Relaxed structures: Cs2K2CdAsP

The As and P atoms of Cs2K2CdAsP were arranged in different patterns on the sites that they share. All patterns used one cell of 14 atoms with 4 of these sites, and the atoms and the lattice relaxed.

Cs2K2CdAsP (R-3m), R-3m order with 100% unlike pairs, relaxed in PBEsol (VASP):
{"group": "R-3m", "cell": {"a": 5.814, "c": 58.462}, "sites": [["As", "6c", 0, 0, 0.2092], ["Cd", "6c", 0, 0, 0.2516], ["Cs", "6c", 0, 0, 0.1469], ["Cs", "6c", 0, 0, 0.3531], ["K", "6c", 0, 0, 0.0559], ["K", "6c", 0, 0, 0.4419], ["P", "6c", 0, 0, 0.2924]]}

Cs2K2CdAsP (R-3m), R-3m order with 100% unlike pairs, relaxed in r2SCAN (VASP):
{"group": "R-3m", "cell": {"a": 5.883, "c": 59.461}, "sites": [["As", "6c", 0, 0, 0.2097], ["Cd", "6c", 0, 0, 0.2515], ["Cs", "6c", 0, 0, 0.1469], ["Cs", "6c", 0, 0, 0.353], ["K", "6c", 0, 0, 0.0563], ["K", "6c", 0, 0, 0.4416], ["P", "6c", 0, 0, 0.2918]]}

Cs2K2CdAsP (R-3m), R-3m order with 0% unlike pairs, relaxed in HSE06 (VASP):
{"group": "R-3m", "cell": {"a": 5.915, "c": 59.361}, "sites": [["As", "6c", 0, 0, 0.042], ["Cd", "3a", 0, 0, 0], ["Cd", "3b", 0, 0, 0.5], ["Cs", "6c", 0, 0, 0.1047], ["Cs", "6c", 0, 0, 0.3979], ["K", "6c", 0, 0, 0.1937], ["K", "6c", 0, 0, 0.3063], ["P", "6c", 0, 0, 0.4595]]}

Cs2K2CdAsP (R-3m), R-3m order with 0% unlike pairs, relaxed in PBEsol (VASP):
{"group": "R-3m", "cell": {"a": 5.814, "c": 58.465}, "sites": [["As", "6c", 0, 0, 0.0424], ["Cd", "3a", 0, 0, 0], ["Cd", "3b", 0, 0, 0.5], ["Cs", "6c", 0, 0, 0.1045], ["Cs", "6c", 0, 0, 0.3983], ["K", "6c", 0, 0, 0.193], ["K", "6c", 0, 0, 0.307], ["P", "6c", 0, 0, 0.4591]]}

Cs2K2CdAsP (R-3m), R-3m order with 0% unlike pairs, relaxed in r2SCAN (VASP):
{"group": "R-3m", "cell": {"a": 5.882, "c": 59.464}, "sites": [["As", "6c", 0, 0, 0.0418], ["Cd", "3a", 0, 0, 0], ["Cd", "3b", 0, 0, 0.5], ["Cs", "6c", 0, 0, 0.1044], ["Cs", "6c", 0, 0, 0.3982], ["K", "6c", 0, 0, 0.1927], ["K", "6c", 0, 0, 0.3073], ["P", "6c", 0, 0, 0.4597]]}
